Relaxed structures: I-4 ZnAl2Se4(100) on F-43m ZnSe(100)

1 cell of ZnAl2Se4(100) on 4 of ZnSe(100), with [010] along [001]; the film is strained by +4.0% and +1.8% in the plane and −3.0% along its normal. The learned potential PET-MAD placed the film on the substrate, for up to three pairs of terminations. DFT then relaxed up to 6 Å on each side of the interface, with the rest of the substrate held and the rest of the film rigid, and the same atoms of each slab alone.

The interface (14 Al, 56 Se and 35 Zn atoms), relaxed in r2SCAN+rVV10:
105
Lattice="3.9914 3.9914 0 -7.9828 7.9828 0 0 0 53.76" pbc="T T F"
Se -0.01 1.993 7.407
Se -4.001 5.985 7.407
Zn -0.003 0.492 9.133
Zn 0 3.499 9.129
Zn -3.995 4.484 9.133
Zn -3.992 7.491 9.129
Se -1.997 3.993 10.45
Se 1.991 3.994 10.453
Se -5.989 7.984 10.45
Se -2.001 7.985 10.453
Zn -1.974 5.989 11.88
Zn 1.976 5.99 11.882
Zn -5.965 9.981 11.88
Zn -2.016 9.982 11.882
Se 0 1.996 13.287
Se -3.991 5.987 13.287
Se 0 5.987 13.287
Se -3.991 9.979 13.287
Zn 0 0 14.698
Zn -3.991 3.991 14.698
Zn 0 3.991 14.698
Zn -3.991 7.983 14.698
Se -1.996 3.991 16.109
Se 1.996 3.991 16.109
Se -5.987 7.983 16.109
Se -1.996 7.983 16.109
Zn -1.996 1.996 17.52
Zn 1.996 1.996 17.52
Zn -5.987 5.987 17.52
Zn -1.996 5.987 17.52
Se 0 1.996 18.931
Se -3.991 5.987 18.931
Se 0 5.987 18.931
Se -3.991 9.979 18.931
Zn 0 0 20.343
Zn -3.991 3.991 20.343
Zn 0 3.991 20.343
Zn -3.991 7.983 20.343
Se -5.991 7.986 21.747
Se -1.995 7.976 21.745
Se -1.995 3.99 21.75
Se 1.995 3.994 21.754
Zn -1.997 9.976 23.133
Zn -1.985 1.998 23.171
Zn 1.972 1.996 23.161
Zn -1.965 5.985 23.153
Se -3.99 5.976 24.542
Se -3.986 9.974 24.546
Se -0.001 1.997 24.582
Se 0.006 5.983 24.576
Zn -4.016 7.974 25.902
Zn -3.866 3.996 25.951
Zn 0.059 3.989 26.042
Zn 3.854 3.971 25.974
Se -5.994 7.96 27.34
Se -1.977 3.946 27.424
Se 1.999 4.109 27.438
Se -1.991 7.986 27.371
Zn 2.024 2.097 28.692
Al -2.023 5.901 28.716
Al -5.971 6.023 28.758
Se -0.063 2 30.023
Se 0.027 5.946 29.967
Se -3.99 6.06 30.097
Se -3.932 9.953 30.133
Al -0.003 0.032 31.398
Al 0.011 3.985 31.38
Zn 0.019 7.942 31.407
Se -5.937 7.952 32.656
Se -2.073 7.989 32.699
Se -1.941 3.956 32.804
Se 1.996 4.074 32.755
Al -5.975 5.991 34.059
Al -1.996 6.006 34.065
Zn -5.962 9.969 34.073
Se 0.047 5.956 35.336
Se -0.074 2.002 35.385
Se -3.984 6.058 35.426
Se -3.932 9.949 35.485
Al 0.012 3.996 36.746
Al -0.001 0.019 36.752
Zn -3.967 3.982 36.76
Se -5.94 7.952 38.023
Se 2.003 4.062 38.113
Se -2.07 7.989 38.072
Se -1.936 3.962 38.172
Al -5.975 5.991 39.433
Al -1.996 6.006 39.439
Zn -5.962 9.969 39.447
Se 0.047 5.956 40.71
Se -0.074 2.002 40.759
Se -3.984 6.058 40.8
Se -3.946 9.961 40.85
Al -0.013 0.039 42.132
Zn -3.941 3.952 42.117
Al 0.034 3.995 42.125
Se -5.977 7.876 43.384
Se -2.012 8.085 43.413
Se 2 4.058 43.525
Se -1.917 3.966 43.586
Al -2.591 6.079 44.452
Zn -5.361 9.877 44.555
Al -2.053 10.008 45.017
Se -4.003 5.955 46.227
Se -3.93 10.032 46.353

The strained slab of I-4 ZnAl2Se4(100) alone (14 Al, 28 Se and 7 Zn atoms), relaxed in r2SCAN+rVV10:
49
Lattice="3.9914 3.9914 0 -7.9828 7.9828 0 0 0 33.6" pbc="T T F"
Se -6.029 7.927 7.213
Se -1.963 8.008 7.335
Al -6.005 6.051 8.551
Zn -5.874 9.357 9.01
Al -2.077 6.598 9.113
Se -0.066 2 10.019
Se 0.044 5.918 9.961
Se -4.074 6.003 10.154
Se -3.88 9.985 10.185
Zn -3.903 3.939 11.449
Al 0.005 3.965 11.412
Al 3.944 4.024 11.429
Se -5.963 7.959 12.691
Se -2.043 7.981 12.731
Se 1.972 4.084 12.8
Se -1.917 3.937 12.864
Al -5.975 5.991 14.093
Al -1.996 6.006 14.099
Zn -5.962 9.969 14.107
Se -0.074 2.002 15.419
Se 0.047 5.956 15.37
Se -3.984 6.058 15.46
Se -3.932 9.949 15.519
Al -0.001 0.019 16.786
Zn -3.967 3.982 16.794
Al 0.012 3.996 16.78
Se 2.003 4.062 18.147
Se -5.94 7.952 18.057
Se -2.07 7.989 18.106
Se -1.936 3.962 18.206
Al -5.975 5.991 19.467
Al -1.996 6.006 19.473
Zn -5.962 9.969 19.481
Se 0.047 5.956 20.744
Se -0.074 2.002 20.793
Se -3.984 6.058 20.834
Se -3.946 9.961 20.885
Al -0.013 0.039 22.166
Zn -3.941 3.952 22.151
Al 0.034 3.995 22.159
Se -5.977 7.876 23.418
Se -2.012 8.085 23.447
Se -1.917 3.966 23.62
Se 2 4.058 23.559
Al -2.591 6.079 24.486
Zn -5.361 9.877 24.589
Al -2.053 10.008 25.052
Se -4.003 5.955 26.261
Se -3.93 10.032 26.387

The interface (14 Al, 56 Se and 35 Zn atoms), relaxed in r2SCAN+rVV10:
105
Lattice="3.9914 3.9914 0 -7.9828 7.9828 0 0 0 51.84" pbc="T T F"
Zn 1.99 2.002 6.558
Zn -2.001 5.994 6.558
Se -0.246 1.996 6.681
Se -4.238 5.988 6.681
Se 0.238 5.988 6.676
Se -3.754 9.979 6.676
Zn -0.005 3.993 8.144
Zn 3.988 3.991 8.143
Zn -3.996 7.985 8.144
Zn -0.004 7.982 8.143
Se -2 4.002 9.573
Se 1.991 3.98 9.572
Se -5.991 7.994 9.573
Se -2.001 7.972 9.572
Zn -1.996 1.996 10.984
Zn 1.996 1.996 10.984
Zn -5.987 5.987 10.984
Zn -1.996 5.987 10.984
Se 0 1.996 12.395
Se -3.991 5.987 12.395
Se 0 5.987 12.395
Se -3.991 9.979 12.395
Zn 0 0 13.807
Zn -3.991 3.991 13.807
Zn 0 3.991 13.807
Zn -3.991 7.983 13.807
Se -1.996 3.991 15.218
Se 1.996 3.991 15.218
Se -5.987 7.983 15.218
Se -1.996 7.983 15.218
Zn -1.996 1.996 16.629
Zn 1.996 1.996 16.629
Zn -5.987 5.987 16.629
Zn -1.996 5.987 16.629
Se 0 1.996 18.04
Se -3.991 5.987 18.04
Se 0 5.987 18.04
Se -3.991 9.979 18.04
Zn -0.002 3.991 19.439
Zn -3.993 7.983 19.449
Zn -3.992 3.994 19.458
Zn -7.978 7.98 19.46
Se -1.98 4.02 20.866
Se 1.978 3.972 20.863
Se -5.978 7.953 20.858
Se -2.002 8.005 20.853
Zn -1.997 2.001 22.25
Zn -2.012 6.05 22.296
Zn -5.97 9.925 22.283
Zn -1.994 9.965 22.33
Se -0.023 1.755 23.736
Se -3.964 5.796 23.741
Se -4.01 10.167 23.725
Zn 0.005 3.995 23.757
Se 0.02 6.237 23.753
Zn -4.112 7.984 24.507
Se -6.115 7.988 26.171
Se -1.906 8.051 26.226
Al -5.957 6.072 27.471
Al -2.063 6.558 27.945
Zn -5.802 9.489 27.907
Se 0.073 5.936 28.804
Se -0.035 2.05 28.88
Se -4.037 6.007 29.041
Se -3.821 10.031 29.095
Al -0.011 0.099 30.311
Zn -3.88 3.929 30.329
Al 0.038 4.007 30.279
Se -5.928 8.003 31.57
Se -2.017 8.014 31.608
Se -1.882 3.976 31.735
Se 2 4.127 31.674
Al -5.947 6.03 32.972
Al -1.967 6.044 32.978
Zn -5.934 10.008 32.986
Se 0.076 5.995 34.249
Se -0.046 2.041 34.298
Se -3.955 6.096 34.339
Se -3.903 9.988 34.398
Al 0.028 0.057 35.665
Zn -3.938 4.021 35.673
Al 0.041 4.034 35.659
Se -5.911 7.991 36.936
Se 2.032 4.101 37.026
Se -2.041 8.028 36.985
Se -1.907 4.001 37.085
Al -5.947 6.03 38.346
Al -1.967 6.044 38.352
Zn -5.934 10.008 38.36
Se 0.076 5.995 39.623
Se -0.046 2.041 39.672
Se -3.955 6.096 39.713
Se -3.917 10 39.764
Al 0.016 0.078 41.045
Zn -3.912 3.991 41.03
Al 0.063 4.034 41.038
Se -5.948 7.914 42.297
Se -1.983 8.123 42.326
Se 2.029 4.097 42.438
Se -1.888 4.004 42.499
Al -2.562 6.118 43.366
Zn -5.332 9.915 43.468
Al -6.015 6.055 43.931
Se -3.974 5.994 45.14
Se -3.901 10.071 45.266
